Relaxed surfaces of Ir2Sn3 (P63/mmc)

Miller indices refer to the conventional cell with roughly a = 4.2 Å, c = 13.2 Å. A slab's termination, or an adsorbate's site, needn't be the most stable one. Unless it was free, the lattice is the bulk crystal's, which may come from another functional.

A (0001) slab with CO added as an adsorbate (CIr12OSn18), relaxed in RPBE with the first 21 atoms held:
32
Lattice="0 7.4554 0 -6.4565 3.7277 0 0 0 25.9628" pbc="T T F"
Sn -4.304 2.485 6.004
Sn 0 2.485 6.004
Sn -2.152 6.213 6.004
Ir -2.152 1.243 6.986
Ir -4.304 4.97 6.986
Ir 0 4.97 6.986
Sn 0 0 8.364
Sn -2.152 3.728 8.364
Sn -4.304 7.455 8.364
Ir -2.152 1.243 9.769
Ir -4.304 4.97 9.769
Ir 0 4.97 9.769
Sn -4.304 2.485 10.811
Sn 0 2.485 10.811
Sn -2.152 6.213 10.811
Sn -2.152 1.243 12.652
Sn -4.304 4.97 12.652
Sn 0 4.97 12.652
Ir -4.304 2.485 13.694
Ir 0 2.485 13.694
Ir -2.152 6.213 13.694
Sn 0 0.056 15.04
Sn -2.104 3.7 15.04
Sn -4.353 7.428 15.04
Ir -4.305 2.485 16.425
Ir -2.152 6.213 16.425
Ir -0.001 2.486 16.742
Sn -4.134 4.872 17.393
Sn 0 5.168 17.394
Sn -2.323 8.599 17.394
C -6.456 6.212 18.595
O -6.455 6.212 19.774
